Relaxed structures from a DFT study of gaseous Y(OMe)2; name: dimethoxoyttrium

They can include metastable forms and fragments. An ion may have rearranged or come apart. Learned potentials proposed many of the starting structures.

The neutral form of Y(OMe)2 (2 C, 6 H, 2 O and 1 Y atoms, doublet), relaxed in ωB97X-D3(BJ):
11
pbc="F F F"
Y -1.333 -0.773 -0.685
C 0.248 1.866 -2.099
O -0.49 0.778 -1.626
H 0.595 1.683 -3.122
H 1.127 2.051 -1.468
H -0.364 2.776 -2.106
C 0.066 -1.684 2.26
O -0.605 -1.414 1.064
H 0.542 -2.671 2.223
H 0.845 -0.936 2.453
H -0.631 -1.675 3.106

The cation of Y(OMe)2 (2 C, 6 H, 2 O and 1 Y atoms, charge +1, singlet), relaxed in ωB97X-D3(BJ):
11
pbc="F F F"
Y -1.778 -0.085 0.087
C 0.041 1.706 -2.077
O -0.862 1.005 -1.233
H 1.051 1.309 -1.954
H 0.036 2.766 -1.816
H -0.269 1.592 -3.117
C 0.405 -1.685 2.055
O -0.641 -1.079 1.306
H 0.391 -1.301 3.076
H 0.256 -2.766 2.076
H 1.37 -1.461 1.596

The anion of Y(OMe)2 (2 C, 6 H, 2 O and 1 Y atoms, charge -1, singlet), relaxed in ωB97X-D3(BJ):
11
pbc="F F F"
Y 0.767 -0.945 1.181
C 1.879 2.135 0.212
O 1.508 0.884 0.666
H 1.134 2.557 -0.483
H 2.842 2.102 -0.323
H 1.993 2.849 1.042
C -2.052 -1.923 -0.477
O -0.916 -1.633 0.256
H -2.392 -1.056 -1.066
H -2.887 -2.222 0.175
H -1.877 -2.75 -1.183
